Relaxed surfaces of CuBaO2 (P4/mmm)

Miller indices refer to the conventional cell with roughly a = 4.0 Å, c = 3.9 Å. A slab's termination, or an adsorbate's site, needn't be the most stable one. Unless it was free, the lattice is the bulk crystal's, which may come from another functional.

A (112) slab (14 Ba, 14 Cu and 28 O atoms), relaxed in r2SCAN:
56
Lattice="5.6139 0 0 0 13.5871 0 0 0 26.8651" pbc="T T F"
O 0.784 1.374 8.454
O 0.784 8.167 8.454
Ba 0.073 3.649 8.72
Ba 0.073 10.443 8.72
Cu 0.04 6.691 9.034
Cu 0.04 13.485 9.034
O 4.185 5.683 9.586
O 4.186 12.476 9.586
O 1.477 5.603 9.662
O 1.477 12.397 9.662
Ba 2.799 1.096 10.185
Ba 2.799 7.889 10.185
Cu 2.868 4.48 10.317
Cu 2.868 11.274 10.317
O 4.318 3.278 10.957
O 4.318 10.071 10.957
O 1.49 3.341 11.072
O 1.49 10.135 11.072
Cu 0.05 2.123 11.776
Cu 0.05 8.916 11.776
Ba 0.037 5.526 11.965
Ba 0.037 12.319 11.965
O 1.459 0.972 12.57
O 4.23 0.994 12.602
O 1.459 7.765 12.57
O 4.23 7.787 12.601
Ba 2.863 3.232 13.433
Cu 2.852 6.629 13.433
Ba 2.863 10.025 13.433
Cu 2.852 13.422 13.433
O 1.459 5.492 14.295
O 4.23 5.47 14.264
O 1.459 12.285 14.295
O 4.23 12.263 14.264
Ba 0.037 0.938 14.9
Ba 0.037 7.731 14.9
Cu 0.05 4.341 15.09
Cu 0.05 11.134 15.089
O 1.49 3.122 15.793
O 1.49 9.916 15.793
O 4.318 3.186 15.908
O 4.318 9.979 15.908
Cu 2.868 1.983 16.548
Cu 2.868 8.777 16.548
Ba 2.799 5.368 16.68
Ba 2.799 12.161 16.68
O 1.477 0.86 17.203
O 1.477 7.654 17.203
O 4.186 0.781 17.279
O 4.185 7.574 17.279
Cu 0.04 6.566 17.831
Cu 0.04 13.359 17.831
Ba 0.073 2.814 18.145
Ba 0.073 9.608 18.145
O 0.784 5.09 18.411
O 0.784 11.883 18.411

A (112) slab (14 Ba, 14 Cu and 28 O atoms), relaxed in r2SCAN with the first 24 atoms held:
56
Lattice="5.6139 0 0 0 13.5871 0 0 0 26.0747" pbc="T T F"
Cu 0 2.154 11.061
Ba 0 5.551 11.061
Cu 0 8.948 11.061
Ba 0 12.345 11.061
O 1.403 0.995 11.852
O 4.21 0.995 11.852
O 1.403 7.788 11.852
O 4.21 7.788 11.852
Ba 2.807 3.232 12.642
Cu 2.807 6.629 12.642
Ba 2.807 10.025 12.642
Cu 2.807 13.422 12.642
O 1.403 5.469 13.433
O 4.21 5.469 13.433
O 1.403 12.262 13.433
O 4.21 12.262 13.433
Ba 0 0.912 14.223
Cu 0 4.309 14.223
Ba 0 7.706 14.223
Cu 0 11.103 14.223
O 1.403 3.149 15.013
O 4.21 3.149 15.013
O 1.403 9.943 15.013
O 4.21 9.943 15.013
Ba 0 3.648 8.027
Ba 0 10.441 8.027
Cu 0 6.707 8.089
Cu 0 13.5 8.089
O 1.459 5.699 8.67
O 4.155 5.699 8.67
O 1.459 12.492 8.67
O 4.155 12.492 8.67
Cu 2.807 4.514 9.391
Cu 2.807 11.308 9.391
Ba 2.807 1.088 9.606
Ba 2.807 7.881 9.606
O 1.389 3.312 10.115
O 4.225 3.312 10.115
O 1.389 10.106 10.115
O 4.225 10.106 10.115
Cu 2.807 1.99 15.788
Cu 2.807 8.783 15.788
Ba 2.807 5.408 15.898
Ba 2.807 12.202 15.899
O 1.373 0.843 16.487
O 4.241 0.843 16.487
O 1.373 7.637 16.487
O 4.241 7.637 16.487
Cu 0 6.545 17.195
Cu 0 13.339 17.195
Ba 0 2.927 17.406
Ba 0 9.721 17.406
O 1.069 5.277 17.841
O 4.545 5.277 17.841
O 1.069 12.07 17.841
O 4.545 12.07 17.841

A (101) slab (8 Ba, 8 Cu and 16 O atoms), relaxed in r2SCAN:
32
Lattice="5.5131 0 0 0 7.9392 0 0 0 26.8187" pbc="T T F"
O 3.854 0 8.439
Ba 2.637 1.954 9.194
Ba 2.637 5.985 9.194
Cu 5.384 0 9.388
O 5.341 2.153 9.373
O 5.341 5.786 9.373
Cu 0.064 3.97 9.539
O 1.43 0 10.584
O 1.505 3.97 10.785
O 2.91 1.99 11.942
O 2.91 5.949 11.942
Cu 2.884 0 11.958
Cu 2.938 3.97 12.014
Ba 0.114 1.963 12.077
Ba 0.114 5.976 12.077
O 4.241 0 13.403
O 4.334 3.97 13.416
Ba 2.948 2.006 14.742
Ba 2.948 5.933 14.742
Cu 0.124 0 14.805
O 0.151 1.979 14.877
Cu 0.178 3.97 14.86
O 0.151 5.96 14.877
O 1.557 0 16.034
O 1.631 3.97 16.235
Cu 2.998 0 17.28
O 3.234 1.816 17.445
Cu 3.19 3.97 17.431
O 3.234 6.123 17.445
Ba 0.424 2.015 17.625
Ba 0.424 5.924 17.625
O 4.72 3.97 18.38

A (110) slab (8 Ba, 8 Cu and 16 O atoms), relaxed in r2SCAN:
32
Lattice="5.6139 0 0 0 7.6516 0 0 0 27.0278" pbc="T T F"
O 4.373 0 8.177
O 1.24 3.826 8.178
Ba 2.807 1.913 9.042
Ba 2.807 5.739 9.042
Cu 5.493 0 9.521
Cu 0.12 3.826 9.522
O 1.485 0 10.508
O 4.128 3.826 10.508
O 4.138 0 10.863
O 1.474 3.826 10.863
Cu 2.743 0 12.122
Ba 0 1.912 12.113
Cu 2.87 3.826 12.122
Ba 0 5.74 12.113
O 1.277 0 13.463
O 4.338 3.826 13.462
O 4.083 0 13.566
O 1.53 3.826 13.565
Cu 5.55 0 14.906
Ba 2.807 1.914 14.915
Cu 0.064 3.826 14.906
Ba 2.807 5.737 14.915
O 1.333 0 16.164
O 4.282 3.826 16.165
O 4.293 0 16.52
O 1.322 3.826 16.52
Cu 2.687 0 17.506
Cu 2.927 3.826 17.507
Ba 0 1.913 17.986
Ba 0 5.739 17.986
O 1.567 0 18.85
O 4.048 3.826 18.851

A (111) slab (12 Ba, 12 Cu and 24 O atoms), relaxed in r2SCAN:
48
Lattice="5.6139 0 0 0 9.4901 0 0 0 29.3789" pbc="T T F"
Ba 5.573 5.936 7.821
O 3.874 4.146 8.015
O 4.94 8.139 8.399
Cu 2.847 4.875 9.235
Cu 5.591 9.46 9.386
O 1.292 5.496 10.047
Ba 5.492 3.026 10.076
Ba 2.855 7.982 10.06
O 1.436 0.777 10.208
O 4.288 5.549 10.28
O 4.147 0.741 10.365
Cu 2.752 1.662 11.307
Cu 0.016 6.425 11.298
O 1.325 2.54 12.389
O 4.15 2.537 12.38
Ba 2.763 4.862 12.446
O 1.447 7.249 12.389
O 4.234 7.259 12.394
Ba 0.009 0.108 12.514
Cu 5.57 3.343 13.53
Cu 2.811 8.072 13.525
Ba 2.786 1.791 14.683
O 1.356 4.139 14.697
O 4.163 4.164 14.68
Ba 5.593 6.511 14.695
O 1.393 8.883 14.702
O 4.2 8.909 14.677
Cu 2.763 4.96 15.848
Cu 0.004 0.23 15.854
Ba 5.57 3.44 16.932
Ba 2.815 8.194 16.864
O 1.427 1.044 16.984
O 4.254 1.053 16.989
O 1.343 5.766 16.998
O 4.132 5.763 16.989
Cu 2.823 1.877 18.08
Cu 5.559 6.64 18.071
O 1.34 7.562 19.013
O 1.481 2.754 19.098
O 4.244 7.526 19.17
Ba 0.048 0.321 19.318
O 4.099 2.806 19.332
Ba 2.685 5.276 19.303
Cu 2.784 8.331 19.993
Cu 0.04 3.428 20.143
O 2.132 0.164 20.978
O 1.068 4.159 21.36
Ba 2.766 2.367 21.558
